Relaxed crystal structures

CaIn2O4 (Fd-3m), relaxed in r2SCAN+rVV10:
{"group": "Fd-3m", "origin": 2, "cell": {"a": 9.254}, "sites": [["Ca", "8a", 0.125, 0.125, 0.125], ["In", "16d", 0.5, 0.5, 0.5], ["O", "32e", 0.2639, 0.2639, 0.2639]]}

Na2MoO4 (Fd-3m), relaxed in r2SCAN+rVV10:
{"group": "Fd-3m", "origin": 2, "cell": {"a": 9.016}, "sites": [["Na", "16c", 0, 0, 0], ["Mo", "8b", 0.375, 0.375, 0.375], ["O", "32e", 0.2615, 0.2615, 0.2615]]}

SrLa2O4 (Fd-3m), relaxed in r2SCAN+rVV10:
{"group": "Fd-3m", "origin": 2, "cell": {"a": 10.289}, "sites": [["Sr", "8a", 0.125, 0.125, 0.125], ["La", "16d", 0.5, 0.5, 0.5], ["O", "32e", 0.2638, 0.2638, 0.2638]]}

MgAl2O4 (Fd-3m), relaxed in r2SCAN+rVV10:
{"group": "Fd-3m", "origin": 2, "cell": {"a": 8.071}, "sites": [["Mg", "8a", 0.125, 0.125, 0.125], ["Al", "16d", 0.5, 0.5, 0.5], ["O", "32e", 0.2635, 0.2635, 0.2635]]}

CdIn2O4 (Fd-3m), relaxed in r2SCAN+rVV10:
{"group": "Fd-3m", "origin": 2, "cell": {"a": 9.172}, "sites": [["Cd", "8a", 0.125, 0.125, 0.125], ["In", "16d", 0.5, 0.5, 0.5], ["O", "32e", 0.263, 0.263, 0.263]]}

ZnGa2O4 (Fd-3m), relaxed in r2SCAN+rVV10:
{"group": "Fd-3m", "origin": 2, "cell": {"a": 8.307}, "sites": [["Zn", "8a", 0.125, 0.125, 0.125], ["Ga", "16d", 0.5, 0.5, 0.5], ["O", "32e", 0.2615, 0.2615, 0.2615]]}

Mg2GeO4 (Fd-3m), relaxed in r2SCAN+rVV10:
{"group": "Fd-3m", "origin": 2, "cell": {"a": 8.23}, "sites": [["Mg", "16c", 0, 0, 0], ["Ge", "8b", 0.375, 0.375, 0.375], ["O", "32e", 0.2501, 0.2501, 0.2501]]}

ZnAl2O4 (Fd-3m), relaxed in r2SCAN+rVV10:
{"group": "Fd-3m", "origin": 2, "cell": {"a": 8.063}, "sites": [["Zn", "8a", 0.125, 0.125, 0.125], ["Al", "16d", 0.5, 0.5, 0.5], ["O", "32e", 0.264, 0.264, 0.264]]}

Na2WO4 (Fd-3m), relaxed in r2SCAN+rVV10:
{"group": "Fd-3m", "origin": 2, "cell": {"a": 9.036}, "sites": [["Na", "16c", 0, 0, 0], ["W", "8b", 0.375, 0.375, 0.375], ["O", "32e", 0.261, 0.261, 0.261]]}

CaY2O4 (Fd-3m), relaxed in r2SCAN+rVV10:
{"group": "Fd-3m", "origin": 2, "cell": {"a": 9.575}, "sites": [["Ca", "8a", 0.125, 0.125, 0.125], ["Y", "16d", 0.5, 0.5, 0.5], ["O", "32e", 0.2629, 0.2629, 0.2629]]}

BaLa2O4 (Fd-3m), relaxed in r2SCAN+rVV10:
{"group": "Fd-3m", "origin": 2, "cell": {"a": 10.457}, "sites": [["Ba", "8a", 0.125, 0.125, 0.125], ["La", "16d", 0.5, 0.5, 0.5], ["O", "32e", 0.2677, 0.2677, 0.2677]]}

Ca2GeO4 (Fd-3m), relaxed in r2SCAN+rVV10:
{"group": "Fd-3m", "origin": 2, "cell": {"a": 8.951}, "sites": [["Ca", "16c", 0, 0, 0], ["Ge", "8b", 0.375, 0.375, 0.375], ["O", "32e", 0.2596, 0.2596, 0.2596]]}
